Relaxed structures: Fm-3m NbN(100) on Ia-3 AgSbF6(100)

9 cells of NbN(100) on 1 of AgSbF6(100), with [01-1] along [001]; the film is strained by +2.6% and +2.6% in the plane and −0.7% along its normal. The learned potential PET-MAD placed the film on the substrate, for up to three pairs of terminations. DFT then relaxed up to 6 Å on each side of the interface, with the rest of the substrate held and the rest of the film rigid, and the same atoms of each slab alone.

The interface (16 Ag, 96 F, 54 N, 54 Nb and 16 Sb atoms), relaxed in r2SCAN+rVV10:
236
Lattice="9.5874 0 0 0 9.5874 0 0 0 44.8" pbc="T T F"
F 8.573 4.522 6.917
F 5.803 5.048 6.903
F 3.6 0.522 6.992
Ag 7.085 2.76 6.952
Ag 7.288 6.815 6.981
F 1.197 9.054 6.997
F 9.157 1.594 7.22
F 5.216 7.994 7.202
F 4.161 3.137 7.402
F 0.634 6.43 7.397
F 6.161 0.838 7.622
F 8.225 8.738 7.627
F 1.476 3.79 7.728
F 3.311 5.788 7.735
Sb 0.107 0.149 8.345
Sb 4.688 9.434 8.339
Sb 4.628 4.653 8.407
Sb 0.164 4.925 8.412
F 1.503 1.18 9.11
F 6.129 3.644 9.088
F 8.264 5.944 9.109
F 3.296 8.403 9.11
F 8.998 3.462 9.379
F 5.382 6.12 9.372
F 4.327 1.299 9.524
F 0.467 8.282 9.524
F 8.48 0.787 9.684
F 5.905 8.799 9.677
F 3.61 4.159 9.927
F 1.195 5.427 9.92
Ag 7.347 2.514 10.918
Ag 7.018 7.061 10.923
Ag 2.613 2.215 10.969
Ag 2.176 7.374 10.972
F 1.093 0.587 11.826
F 5.887 4.206 11.826
F 8.494 5.381 11.826
F 3.7 9 11.826
F 5.381 1.442 12.175
F 0.587 3.352 12.175
F 4.206 6.236 12.175
F 9 8.146 12.175
F 8.146 1.093 12.681
F 3.352 3.7 12.681
F 1.442 5.887 12.681
F 6.236 8.494 12.681
Sb 0 0 13.268
Sb 4.794 0 13.268
Sb 0 4.794 13.268
Sb 4.794 4.794 13.268
F 3.352 1.093 13.855
F 8.146 3.7 13.855
F 6.236 5.887 13.855
F 1.442 8.494 13.855
F 0.587 1.442 14.361
F 5.381 3.352 14.361
F 9 6.236 14.361
F 4.207 8.146 14.361
F 5.887 0.587 14.71
F 1.093 4.207 14.71
F 3.7 5.381 14.71
F 8.494 9 14.71
Ag 2.397 2.397 15.665
Ag 7.191 2.397 15.665
Ag 2.397 7.191 15.665
Ag 7.191 7.191 15.665
F 3.7 0.587 16.62
F 8.494 4.206 16.62
F 5.887 5.381 16.62
F 1.093 9 16.62
F 9 1.442 16.968
F 4.207 3.352 16.968
F 0.587 6.236 16.968
F 5.381 8.146 16.968
F 6.236 1.093 17.474
F 1.442 3.7 17.474
F 3.352 5.887 17.474
F 8.146 8.494 17.474
Sb 0 0 18.062
Sb 4.794 0 18.062
Sb 0 4.794 18.062
Sb 4.794 4.794 18.062
F 1.442 1.093 18.649
F 6.236 3.7 18.649
F 8.146 5.887 18.649
F 3.352 8.494 18.649
F 4.206 1.442 19.155
F 9 3.352 19.155
F 5.381 6.236 19.155
F 0.587 8.146 19.155
F 8.494 0.587 19.504
F 3.7 4.207 19.504
F 1.093 5.381 19.504
F 5.887 9 19.504
Ag 2.272 2.5 20.359
Ag 7.03 2.282 20.484
Ag 2.413 7.075 20.494
Ag 7.081 7.208 20.475
F 8.289 5.107 21.077
F 4.572 7.761 21.379
F 3.445 0.718 21.674
F 5.824 4.742 21.76
F 0.596 3.397 21.916
F 6.797 0.382 21.974
F 8.582 7.946 22.037
F 3.14 4.259 22.116
F 9.49 0.814 22.189
F 0.831 5.892 22.564
F 2.402 8.222 22.695
Sb 8.983 4.636 22.762
F 7.8 3.152 22.915
Sb 4.214 8.954 22.907
F 4.96 2.51 23.016
Ag 1.796 1.809 23.235
Sb 4.694 4.359 23.218
Sb 8.213 9.409 23.292
F 4.384 6.211 23.482
F 7.87 5.854 23.638
F 0.151 4.189 24.539
F 6.053 4.435 24.613
Ag 1.868 6.329 24.625
F 3.382 4.122 24.697
F 6.424 1.119 24.856
F 0.125 1.246 24.881
F 3.265 1.238 24.862
F 6.394 7.789 24.888
F 9.548 7.849 24.856
F 3.447 8.057 24.945
N 7.966 2.869 26.599
N 4.93 2.856 26.661
N 8.029 5.954 26.745
Nb 6.477 1.371 26.79
N 1.673 2.957 26.845
Nb 6.604 7.622 26.825
Nb 0.048 1.467 26.896
Nb 3.292 1.484 26.859
Nb 9.524 4.298 26.884
Nb 6.396 4.429 26.883
N 4.873 6.021 26.912
N 1.651 6.114 26.915
Nb 9.33 7.681 26.864
N 4.859 9.375 26.932
N 8.013 9.354 26.891
Nb 3.422 4.364 26.951
Nb 3.267 8.036 26.96
N 1.715 9.369 26.95
Nb 8.14 2.915 28.839
Nb 4.827 3.043 28.88
Nb 1.599 6.197 28.918
N 0.082 1.231 29.015
N 6.46 1.345 28.963
N 3.261 1.445 29.011
N 6.588 4.529 28.971
N 0.068 4.635 28.993
Nb 8.103 6.234 28.956
N 3.325 7.585 29.009
N 6.335 7.692 28.954
N 0.173 7.837 28.982
Nb 1.551 2.952 29.081
N 3.12 4.57 29.053
Nb 4.867 5.923 29.087
Nb 8.033 9.174 29.075
Nb 1.845 9.3 29.089
Nb 4.707 9.311 29.054
N 4.835 2.837 31.096
N 7.943 3.046 31.072
Nb 6.673 7.807 31.114
Nb 3.249 7.925 31.124
Nb 3.3 1.125 31.195
Nb 6.503 1.483 31.223
Nb 0.077 1.589 31.172
N 1.884 2.95 31.227
Nb 0.078 4.317 31.191
Nb 3.523 4.56 31.21
Nb 6.281 4.591 31.178
N 8.054 5.994 31.172
N 1.664 6.148 31.215
N 4.887 6.365 31.229
Nb 9.463 7.743 31.176
N 5.05 9.305 31.208
N 1.482 9.361 31.234
N 8.132 9.541 31.208
N 0.074 1.34 33.335
N 3.27 1.34 33.335
N 6.466 1.34 33.335
Nb 1.672 2.938 33.335
Nb 4.868 2.938 33.335
Nb 8.064 2.938 33.335
N 0.074 4.535 33.335
N 3.27 4.535 33.335
N 6.466 4.535 33.335
Nb 1.672 6.133 33.335
Nb 4.868 6.133 33.335
Nb 8.064 6.133 33.335
N 0.074 7.731 33.335
N 3.27 7.731 33.335
N 6.466 7.731 33.335
Nb 1.672 9.329 33.335
Nb 4.868 9.329 33.335
Nb 8.064 9.329 33.335
N 1.681 2.949 35.48
N 4.877 2.949 35.48
N 8.072 2.949 35.48
N 1.681 6.145 35.48
N 4.877 6.145 35.48
N 8.072 6.145 35.48
N 1.681 9.341 35.48
N 4.877 9.341 35.48
N 8.072 9.341 35.48
Nb 0.082 1.349 35.631
Nb 3.277 1.349 35.631
Nb 6.473 1.349 35.631
Nb 0.082 4.545 35.631
Nb 3.277 4.545 35.631
Nb 6.473 4.545 35.631
Nb 0.082 7.74 35.631
Nb 3.277 7.74 35.631
Nb 6.473 7.74 35.631
Nb 1.677 2.944 37.548
Nb 4.873 2.944 37.548
Nb 8.069 2.944 37.548
Nb 1.677 6.14 37.548
Nb 4.873 6.14 37.548
Nb 8.069 6.14 37.548
Nb 1.677 9.336 37.548
Nb 4.873 9.336 37.548
Nb 8.069 9.336 37.548
N 0.084 1.349 37.809
N 3.28 1.349 37.809
N 6.476 1.349 37.809
N 0.084 4.545 37.809
N 3.28 4.545 37.809
N 6.476 4.545 37.809
N 0.084 7.741 37.809
N 3.28 7.741 37.809
N 6.476 7.741 37.809

The strained slab of Fm-3m NbN(100) alone (54 N and 54 Nb atoms), relaxed in r2SCAN+rVV10:
108
Lattice="9.5874 0 0 0 9.5874 0 0 0 25.6" pbc="T T F"
N 1.567 2.982 7.096
N 4.856 5.963 7.202
N 8.126 6.195 7.182
N 4.626 9.202 7.245
N 7.857 9.459 7.218
N 4.718 2.785 7.346
N 8.005 3.067 7.337
N 1.694 6.101 7.327
N 1.409 9.383 7.345
Nb 6.082 1.129 7.519
Nb 2.898 1.336 7.538
Nb 9.548 1.584 7.534
Nb 3.213 4.331 7.544
Nb 0.167 4.591 7.533
Nb 6.628 4.688 7.515
Nb 3.347 7.44 7.52
Nb 6.397 7.671 7.517
Nb 9.374 7.99 7.513
N 6.532 1.348 9.54
Nb 1.551 2.878 9.494
N 6.194 4.482 9.534
Nb 7.955 6.009 9.458
Nb 4.643 6.103 9.47
N 0.002 7.539 9.534
N 3.139 7.873 9.539
Nb 8.043 9.281 9.468
Nb 4.776 9.417 9.482
N 3.046 1.226 9.585
N 9.452 1.418 9.573
Nb 4.756 2.707 9.594
Nb 7.965 3.111 9.605
N 3.207 4.353 9.591
N 0.108 4.568 9.577
Nb 1.766 6.096 9.587
N 6.34 7.686 9.551
Nb 1.368 9.309 9.609
N 7.986 6.255 11.649
Nb 9.572 1.06 11.739
Nb 6.163 1.317 11.73
N 7.939 2.719 11.75
N 4.782 3.108 11.742
Nb 6.554 4.528 11.727
Nb 9.298 4.508 11.748
N 1.372 6.124 11.739
N 4.919 6.103 11.658
Nb 3.173 7.498 11.729
Nb 6.409 7.753 11.74
Nb 9.545 7.893 11.731
N 4.734 9.165 11.665
N 7.833 9.369 11.656
Nb 3.419 1.317 11.751
N 1.557 2.882 11.752
Nb 3.165 4.765 11.752
N 1.764 9.273 11.751
N 3.155 1.291 13.874
N 6.351 1.291 13.874
N 9.547 1.291 13.874
Nb 1.558 2.889 13.874
Nb 4.753 2.889 13.874
Nb 7.949 2.889 13.874
N 3.155 4.487 13.874
N 6.351 4.487 13.874
N 9.547 4.487 13.874
Nb 1.558 6.085 13.874
Nb 4.753 6.085 13.874
Nb 7.949 6.085 13.874
N 3.155 7.683 13.874
N 6.351 7.683 13.874
N 9.547 7.683 13.874
Nb 1.558 9.281 13.874
Nb 4.753 9.281 13.874
Nb 7.949 9.281 13.874
N 1.566 2.901 16.019
N 4.762 2.901 16.019
N 7.958 2.901 16.019
N 1.566 6.097 16.019
N 4.762 6.097 16.019
N 7.958 6.097 16.019
N 1.566 9.293 16.019
N 4.762 9.293 16.019
N 7.958 9.293 16.019
Nb 3.163 1.3 16.17
Nb 6.359 1.3 16.17
Nb 9.555 1.3 16.17
Nb 3.163 4.496 16.17
Nb 6.359 4.496 16.17
Nb 9.555 4.496 16.17
Nb 3.163 7.692 16.17
Nb 6.359 7.692 16.17
Nb 9.555 7.692 16.17
Nb 1.563 2.896 18.087
Nb 4.759 2.896 18.087
Nb 7.955 2.896 18.087
Nb 1.563 6.092 18.087
Nb 4.759 6.092 18.087
Nb 7.955 6.092 18.087
Nb 1.563 9.287 18.087
Nb 4.759 9.287 18.087
Nb 7.955 9.287 18.087
N 3.165 1.3 18.348
N 6.361 1.3 18.348
N 9.557 1.3 18.348
N 3.165 4.496 18.348
N 6.361 4.496 18.348
N 9.557 4.496 18.348
N 3.165 7.692 18.348
N 6.361 7.692 18.348
N 9.557 7.692 18.348
